Relaxed structures: amorphous Si59K30P11 oxide

A learned potential made each cell by melting and quenching, and DFT then relaxed it at 0 K.

A cell of the glass, with its volume free (K12O62P4Si23), relaxed in r2SCAN+rVV10:
101
Lattice="11.8136 0 0 0 11.8136 0 0 0 11.8136" pbc="T T T"
O 8.942 9.049 0.013
Si 10.32 9.99 0.231
O 0.324 6.368 0.591
O 2.25 11.352 0.604
O 8.784 6.442 0.784
Si 0.842 7.891 0.84
O 11.397 8.901 0.854
Si 0.438 4.809 1
O 4.715 0.033 1.093
Si 7.566 5.336 1.166
O 9.914 1.765 1.342
O 10.821 4.231 1.394
O 9.784 10.869 1.51
P 3.58 10.971 1.516
O 2.011 2.023 1.563
O 8.264 3.895 1.556
O 3.862 9.532 1.689
Si 1.634 0.487 1.84
Si 9.694 3.271 1.96
O 1.58 4.501 2.092
O 0.11 0.285 2.25
Si 10.286 0.412 2.203
O 6.62 5.909 2.261
O 1.552 7.902 2.306
K 5.842 2.104 2.395
K 4.076 6.267 2.486
Si 2.345 3.182 2.729
O 2.798 11.605 2.831
O 3.837 3.535 2.993
K 9.334 7.82 3.09
O 11.588 6.191 3.461
O 9.496 0.547 3.601
O 9.774 3.132 3.579
Si 0.861 7.279 3.648
O 1.483 2.555 4.015
Si 8.957 1.906 4.376
O 7.413 2.134 4.4
O 0.167 8.622 4.415
O 2.205 6.916 4.609
K 6.957 4.991 4.663
K 3.431 9.975 4.877
O 11.738 0.529 5.153
Si 1.17 1.598 5.276
O 9.003 6.585 5.296
O 5.833 8.624 5.278
K 10.938 4.703 5.469
O 2.452 0.767 5.829
O 9.579 1.915 5.897
P 0.047 8.712 5.977
Si 2.012 6.68 6.207
O 10.351 8.737 6.34
Si 10.957 1.223 6.474
O 0.36 2.432 6.481
O 0.503 7.259 6.453
O 0.881 9.793 6.496
Si 9.219 7.466 6.557
O 2.015 5.148 6.669
Si 6.446 8.817 6.688
O 6.095 4.264 6.908
K 6.91 1.774 6.95
O 3.304 2.79 7.011
O 3.164 7.555 6.972
O 7.95 8.331 7.107
O 4.588 0.43 7.247
Si 3.107 1.173 7.296
O 6.372 10.349 7.326
Si 2.752 4.109 7.706
O 10.708 0.464 7.816
O 9.859 6.634 7.802
O 3.821 9.802 7.781
O 5.474 7.963 7.858
P 4.001 8.291 8.037
Si 5.074 10.962 8.138
O 4.045 4.945 8.236
P 5.524 4.341 8.277
O 2.36 0.854 8.634
K 9.213 10.353 8.661
O 1.748 3.759 8.933
K 0.883 10.609 8.945
O 6.195 5.565 9.027
O 0.929 8.099 8.986
O 5.571 3.107 9.115
O 11.408 5.129 9.317
Si 10.085 6.041 9.267
O 3.575 7.932 9.457
O 8.772 5.128 9.655
O 5.313 11.12 9.666
K 11.743 1.552 9.973
Si 1.038 4.779 9.973
Si 1.976 7.605 10.003
Si 7.31 5.677 10.154
O 2.063 5.989 10.186
O 10.145 7.217 10.393
O 7.52 7.286 10.483
K 4.093 1.447 10.626
O 10.758 10.825 10.8
O 0.808 4.03 11.392
Si 8.886 7.509 11.374
O 6.856 4.98 11.53
O 1.942 8.233 11.515
K 5.91 9.57 11.616

A cell of the glass, with its volume free (K11O62P5Si22), relaxed in r2SCAN+rVV10:
100
Lattice="11.5973 0 0 0 11.5973 0 0 0 11.5973" pbc="T T T"
O 7.776 1.466 0.297
O 4.675 2.667 0.334
O 7.104 5.77 0.748
O 9.882 0.213 0.777
O 8.644 3.644 0.909
O 2.295 5.465 1.039
O 7.568 10.713 1.027
P 8.474 0.403 1.258
O 11.582 7.551 1.451
Si 8.315 5.047 1.603
K 5.138 7.627 1.669
K 3.105 0.905 1.765
O 9.591 5.986 1.773
O 1.748 3.01 2.106
K 11.456 10.277 2.184
Si 1.799 4.551 2.324
K 6.361 2.596 2.363
K 10.851 2.412 2.468
Si 10.96 6.46 2.487
O 8.338 0.808 2.694
O 0.305 5.163 2.703
O 7.716 4.801 3.128
O 2.834 5.133 3.441
O 7.305 7.288 3.424
O 4.694 9.34 3.441
O 5.435 5.663 3.53
O 4.815 1.138 3.648
K 7.408 9.937 3.883
O 0.612 0.553 3.987
P 6.964 5.955 3.972
O 10.68 7.065 3.963
Si 4.146 5.046 4.32
O 10.178 9.698 4.327
O 2.755 10.95 4.417
O 4.533 3.561 4.745
Si 4.054 9.91 4.723
Si 4.261 1.975 4.833
P 1.783 0.476 4.873
Si 10.749 8.387 4.948
O 2.586 1.786 4.975
O 7.151 5.655 5.419
O 0.744 8.46 5.403
O 3.876 5.952 5.63
K 10.058 0.459 5.657
O 3.339 8.814 5.736
O 5.141 10.613 5.766
O 4.796 1.59 6.326
O 11.394 2.835 6.276
K 9.655 5.107 6.328
O 1.384 0.101 6.353
O 9.968 7.912 6.354
Si 1.943 8.431 6.453
O 7.84 9.25 6.601
O 1.874 4.518 6.73
K 5.894 7.615 6.752
Si 5.029 0.126 6.937
Si 2.943 5.681 6.92
O 2.132 7.035 7.241
P 9.168 9.008 7.227
Si 0.817 3.402 7.308
O 10.05 10.178 7.516
O 1.746 9.477 7.7
Si 2.081 11.043 7.683
O 3.678 11.309 7.8
O 6.338 0.221 7.864
O 1.903 2.4 8.095
O 4.092 5.465 8.061
O 11.586 4.083 8.598
O 8.958 8.174 8.566
O 1.426 0.037 9.046
Si 6.848 0.619 9.353
O 4.59 3.27 9.445
Si 1.734 1.583 9.459
O 7.932 1.782 9.478
Si 4.187 4.862 9.542
O 7.923 6.313 9.923
K 10.41 11.104 9.928
O 7.38 10.855 10.012
O 5.432 1.042 10.133
Si 11.279 3.54 10.097
O 2.708 4.911 10.148
Si 8.845 7.658 10.093
O 0.51 2.132 10.334
O 3.074 1.535 10.394
O 9.766 3.161 10.356
O 5.316 5.698 10.357
K 3.016 9.29 10.405
O 7.124 3.858 10.501
P 4.501 2.18 10.559
O 10.313 7.367 10.686
Si 6.877 5.415 10.771
O 1.303 7.048 10.799
Si 8.281 2.761 10.924
O 0.261 4.632 11.144
O 8.11 8.678 11.089
Si 1.624 5.514 11.188
O 0.407 9.477 11.274
Si 7.005 9.879 11.277
Si 0.061 7.957 11.433
O 5.512 9.413 11.365

A cell of the glass, with its volume free (K12O62P4Si23), relaxed in r2SCAN+rVV10:
101
Lattice="11.8192 0 0 0 11.8192 0 0 0 11.8192" pbc="T T T"
O 4.67 8.446 0.102
O 1.072 6.469 0.387
K 9.913 4.035 0.473
K 4.684 4.395 0.656
Si 0.665 1.245 0.761
K 4.673 0.181 0.916
O 7.306 3.866 1.057
O 0.739 8.95 1.266
O 8.134 1.491 1.416
O 0.189 11.601 1.391
Si 0.631 7.374 1.633
Si 5.011 8.165 1.64
P 7.188 2.59 1.85
O 6.503 7.618 1.879
O 1.116 2.152 2.048
O 10.913 7.077 2.02
O 5.776 2.154 2.147
Si 0.882 10.327 2.085
O 4.01 7.056 2.31
O 2.463 10.561 2.345
O 4.856 9.6 2.388
O 9.428 5.092 2.843
O 1.485 7.011 2.95
K 9.983 1.178 3.147
Si 9.969 6.603 3.201
Si 7.102 7.199 3.336
O 8.681 7.569 3.296
O 7.816 3.022 3.408
Si 3.633 10.034 3.366
Si 1.537 2.578 3.526
O 2.488 3.891 3.525
O 6.924 5.586 3.535
O 0.129 10.132 3.511
Si 2.962 7.161 3.567
Si 8.162 4.56 3.747
O 3.139 8.684 4.156
O 4.076 11.318 4.199
O 2.243 1.367 4.309
O 0.148 2.994 4.35
O 6.36 7.959 4.524
O 10.652 6.487 4.671
O 3.164 6.099 4.752
K 5.924 1.634 5.028
Si 3.075 4.446 4.987
Si 0.336 10.641 5.02
O 11.271 0.183 5.222
Si 3.024 0.259 5.247
O 8.683 4.794 5.297
O 1.864 10.911 5.443
O 4.386 3.768 5.458
Si 0.327 3.463 5.916
Si 9.979 5.628 5.885
O 1.801 4.115 6.042
O 11.577 9.506 6.009
Si 6.504 8.543 6.068
O 8.144 8.74 6.325
O 5.539 9.735 6.319
O 11.046 4.541 6.42
O 3.779 0.755 6.499
O 9.387 1.293 6.643
Si 10.931 0.848 6.695
O 0.115 2.14 6.861
K 6.189 4.62 6.906
K 3.357 8.179 6.976
O 9.535 6.597 7.096
O 6.141 7.254 7.065
O 7.232 2.325 7.373
Si 8.949 8.08 7.567
Si 11.41 9.861 7.587
O 11.204 11.471 7.765
P 8.416 1.603 7.976
K 3.494 2.72 7.967
O 10.164 8.998 8.112
O 3.553 5.662 8.231
K 5.518 11.426 8.217
O 0.984 9.447 8.302
O 8.077 0.265 8.586
Si 6.45 7.145 8.698
O 7.96 7.831 8.818
O 9.329 2.434 8.88
O 1.705 1.037 9.292
K 8.801 4.929 9.329
O 6.42 5.701 9.273
O 5.391 8.205 9.404
K 0.179 3.17 9.536
P 3.028 5.436 9.605
O 1.552 6.013 9.631
O 2.911 8.702 9.887
Si 1.388 9.241 9.865
O 3.028 4.067 10.201
O 3.727 11.628 10.303
P 2.287 0.202 10.365
O 0.331 8.174 10.442
O 10.919 5.684 10.548
Si 4.211 7.938 10.457
O 1.368 10.695 10.6
O 3.802 6.373 10.669
Si 0.397 6.537 10.687
K 9.298 0.515 10.882
O 2.081 0.912 11.795
O 11.33 1.917 11.776

A cell of the glass, with its volume free (K12O62P4Si23), relaxed in r2SCAN+rVV10:
101
Lattice="11.88 0 0 0 11.88 0 0 0 11.88" pbc="T T T"
Si 4.457 5.445 0.038
O 3.293 4.421 0.114
O 6.262 8.159 0.075
O 0.1 2.089 0.356
O 4.137 9.487 0.38
O 6.587 3.386 0.488
P 1.166 0.816 0.567
K 1.347 9.009 0.557
K 4.283 1.697 0.665
O 0.294 11.464 0.706
Si 10.606 2.542 1.066
O 8.054 5.34 1.092
Si 8.875 6.722 1.182
O 5.403 5.547 1.403
O 7.322 10.191 1.506
Si 6.693 4.598 1.558
Si 6.741 8.678 1.565
O 1.91 1.199 1.835
O 9.928 1.344 1.91
O 10.255 6.458 1.945
O 10.773 3.831 1.99
O 7.938 7.726 2.033
Si 4.202 9.784 2.095
O 5.035 11.229 2.266
O 7.363 0.782 2.383
O 5.4 8.681 2.481
Si 6.636 11.219 2.599
O 2.776 9.679 2.68
Si 10.586 5.169 2.93
O 6.788 3.974 3.022
Si 8.832 1.082 3.068
K 1.671 3.35 3.501
K 0.716 11.371 3.476
O 9.15 4.914 3.774
O 11.828 5.419 3.811
O 9.366 11.652 3.817
O 8.669 2.37 4.039
Si 7.98 3.838 4.103
O 6.972 10.673 4.079
Si 8.487 10.605 4.781
K 11.842 7.79 4.939
O 9.156 9.21 4.91
O 0.437 1.282 5.285
O 7.31 4.134 5.518
K 7.957 7.051 5.522
K 10.705 3.705 5.764
O 1.299 4.198 5.892
O 8.255 11.521 6.132
O 4.672 3.694 6.266
O 10.24 6.316 6.412
O 2.036 6.541 6.599
Si 1.097 1.379 6.693
O 2.644 1.916 6.678
Si 6.222 4.132 6.759
P 1.554 5.187 6.965
Si 3.508 3.143 7.263
Si 9.125 0.018 7.397
O 9.699 1.561 7.377
O 6.255 5.516 7.495
O 6.666 2.753 7.583
O 10.418 10.914 7.555
O 1.063 11.826 7.619
O 0.298 2.4 7.763
Si 10.985 6.525 7.755
O 2.647 4.415 7.913
O 0.305 5.343 7.985
O 11.773 7.948 7.996
K 3.977 7.009 8.189
O 6.791 9.888 8.282
Si 10.799 2.007 8.496
Si 11.682 11.292 8.514
O 5.803 0.335 8.566
O 4.231 2.468 8.57
Si 5.771 1.96 8.663
O 8.258 11.872 8.79
O 9.92 6.502 9.049
P 6.875 11.106 9.117
K 7.228 7.353 9.151
O 10.283 3.291 9.292
O 11.114 0.689 9.42
Si 0.598 8.483 9.371
O 0.131 10.076 9.5
K 3.24 10.906 9.481
O 2.13 8.391 9.612
O 4.882 8.698 9.954
O 6.246 2.424 10.135
K 1.59 3.48 10.325
O 8.062 4.376 10.272
Si 9.585 3.929 10.591
Si 10.375 6.696 10.593
O 11.646 7.683 10.624
O 6.777 11.066 10.599
O 5.57 5.095 10.692
Si 6.613 3.841 10.794
O 10.552 5.148 11.104
O 2.046 0.869 11.21
P 4.801 8.377 11.376
K 9.353 11.468 11.532
O 9.191 7.306 11.559
O 9.539 2.809 11.747
O 4.036 7.048 11.68

A cell of the glass, with its volume free (K12O62P4Si23), relaxed in r2SCAN+rVV10:
101
Lattice="11.5642 0 0 0 11.5642 0 0 0 11.5642" pbc="T T T"
O 2.401 3.925 0.095
O 9.053 7.017 0.064
K 1.739 8.441 0.114
O 6.124 0.617 0.626
O 7.599 9.607 0.598
O 4.183 5.583 0.671
O 8.193 2.361 0.787
Si 7.793 6.37 0.812
O 5.004 8.792 0.762
O 10.018 10.732 1.035
O 5.981 3.757 1.084
P 2.773 4.942 1.115
K 3.968 1.743 1.242
O 1.883 6.088 1.435
Si 6.408 8.874 1.448
O 8.271 4.952 1.473
O 0.014 3.431 1.723
Si 7.509 3.522 1.674
O 7.07 7.388 1.82
O 3.149 4.162 2.474
Si 9.852 11.354 2.517
O 10.28 1.304 2.702
O 1.246 1.303 2.831
Si 11.495 2.371 2.84
O 0.795 8.542 2.848
K 3.647 8.079 2.911
O 6.288 9.614 2.924
O 8.321 11.296 2.916
O 7.352 3.144 3.237
K 0.102 5.807 3.433
O 10.742 10.417 3.545
Si 7.058 10.774 3.719
O 3.492 0.735 3.901
P 0.395 9.522 3.868
O 6.062 0.471 4.002
Si 1.899 0.556 4.092
Si 3.495 4.33 4.069
O 9.358 6.249 4.101
O 1.594 10.516 4.126
O 4.939 3.63 4.249
O 11.465 3.006 4.369
Si 6.538 3.686 4.525
O 3.442 5.898 4.458
Si 4.726 0.361 4.871
O 6.973 5.152 4.93
O 2.381 3.568 4.953
Si 8.154 6.28 5.067
O 7.264 7.674 5.072
O 0.038 8.931 5.244
O 7.57 10.28 5.175
O 4.484 10.436 5.396
O 1.423 1.21 5.498
Si 1.043 2.827 5.5
O 6.847 2.695 5.805
O 3.92 8.009 5.847
Si 3.216 6.526 5.997
O 1.593 6.91 5.998
Si 7.404 8.936 6.042
O 4.754 1.401 6.146
Si 0.632 8.09 6.55
Si 4.533 9.313 6.568
O 8.578 6.174 6.704
P 6.096 1.856 6.876
O 0.668 3.308 6.982
O 8.705 8.802 7.018
O 6.081 9.031 6.994
O 3.704 5.596 7.137
O 10.922 7.374 7.214
O 9.797 2.599 7.341
O 6.852 0.711 7.39
Si 9.338 7.362 7.495
O 1.31 9.164 7.509
O 5.625 2.878 7.944
O 3.769 9.841 7.864
K 9.362 0.002 7.999
K 2.52 0.773 8.07
P 11.092 2.749 8.088
O 0.093 1.434 8.585
K 8.325 4.24 8.643
Si 2.438 9.229 8.772
K 1.623 5.534 8.887
K 5.167 6.812 8.89
O 9.033 7.144 9.063
O 11.084 3.828 9.161
O 2.844 7.786 9.268
Si 5.337 2.613 9.596
O 2.119 10.369 9.819
O 4.155 1.648 9.904
O 6.844 2.204 10.12
O 5.126 4.176 10.125
O 11.366 7.368 10.389
Si 9.858 7.745 10.378
O 9.503 9.365 10.396
K 4.841 10.625 10.43
O 8.4 0.191 10.803
K 0.837 1.796 11.046
O 6.649 5.92 11.253
Si 7.305 1.288 11.425
K 11.099 5.037 11.522
Si 8.851 10.351 11.498
Si 5.466 4.845 11.555

A cell of the glass, with its volume free (K11O64P5Si23), relaxed in r2SCAN+rVV10:
103
Lattice="11.6859 0 0 0 11.6859 0 0 0 11.6859" pbc="T T T"
Si 9.174 5.092 0.015
O 10.391 2.073 0.807
O 3.012 4.865 0.761
O 0.606 3.871 0.928
O 6.189 0.778 1.009
O 5.046 3.205 1.042
Si 4.635 4.786 1.084
P 6.167 10.818 1.052
O 2.646 10.556 1.208
K 4.168 8.025 1.323
O 9.853 4.684 1.419
O 7.516 10.361 1.437
O 10.806 10.761 1.423
Si 10.835 3.355 1.574
Si 1.64 4.905 1.585
O 1.018 6.425 1.578
Si 5.246 1.843 1.847
O 3.783 1.142 2.034
K 8.847 0.698 2.262
O 5.14 10.591 2.294
Si 3.634 11.243 2.31
O 5.016 5.612 2.354
O 7.82 3.196 2.505
O 0.061 8.706 2.471
K 7.572 5.881 2.943
Si 0.811 7.363 2.876
Si 11.179 10.156 2.869
O 11.173 3.239 3.198
O 1.807 4.512 3.172
O 5.792 2.075 3.382
O 2.313 7.682 3.452
O 0.565 11 3.73
P 7.141 2.882 3.791
O 9.822 10.167 3.757
O 3.13 10.91 3.786
Si 0.761 3.635 4.108
O 11.599 6.736 4.078
O 8.008 1.812 4.542
O 1.622 2.402 4.66
O 6.769 3.989 4.712
Si 1.83 10.808 4.739
K 4.18 4.185 4.77
Si 2.583 7.945 5.052
O 6.626 6.857 5.275
O 4.157 7.985 5.327
Si 9.325 10.16 5.299
O 0.342 4.564 5.395
O 1.844 9.331 5.416
Si 0.344 6.172 5.548
O 8.452 8.822 5.469
O 8.431 11.384 5.758
O 1.892 0.181 5.925
O 1.848 6.732 5.863
Si 8.364 1.314 6.087
Si 2.052 1.803 6.148
Si 5.246 7.152 6.221
O 10.717 10.119 6.192
O 9.961 1.736 6.309
Si 7.533 7.8 6.275
O 3.41 2.349 6.696
O 11.066 6.753 6.694
O 4.659 5.919 6.97
O 0.795 2.196 7.127
O 6.183 8.293 7.086
O 7.418 1.802 7.211
O 8.491 6.913 7.209
K 7.021 4.374 7.331
Si 11.019 1.678 7.515
P 10.916 10.303 7.743
Si 9.91 6.442 7.79
O 11.195 0.121 8.012
O 9.867 4.847 7.996
O 0.276 9.447 8.293
O 9.473 10.056 8.274
K 3.179 4.281 8.448
K 5.378 0.965 8.617
O 10.597 2.507 8.848
Si 10.811 4.126 9.155
O 0.604 4.634 9.249
O 10.232 7.184 9.199
K 1.293 7.412 9.479
O 7.447 11.302 9.586
O 6.966 6.092 9.662
K 5.82 8.582 9.688
Si 8.705 10.424 9.734
O 6.185 3.656 9.83
O 8.464 8.883 10.293
O 9.902 4.327 10.502
P 6.501 4.956 10.504
O 3.04 0.066 10.649
K 8.288 1.926 10.589
Si 9.673 7.853 10.581
O 9.936 11.064 10.654
K 0.931 1.847 10.814
O 2.763 9.148 10.84
O 0.857 10.782 11.188
O 10.897 8.706 11.261
P 2.448 10.544 11.27
O 5.248 5.439 11.361
O 9.255 6.706 11.619
O 5.463 10.235 11.574
Si 11.044 10.307 11.562
O 7.588 4.676 11.671
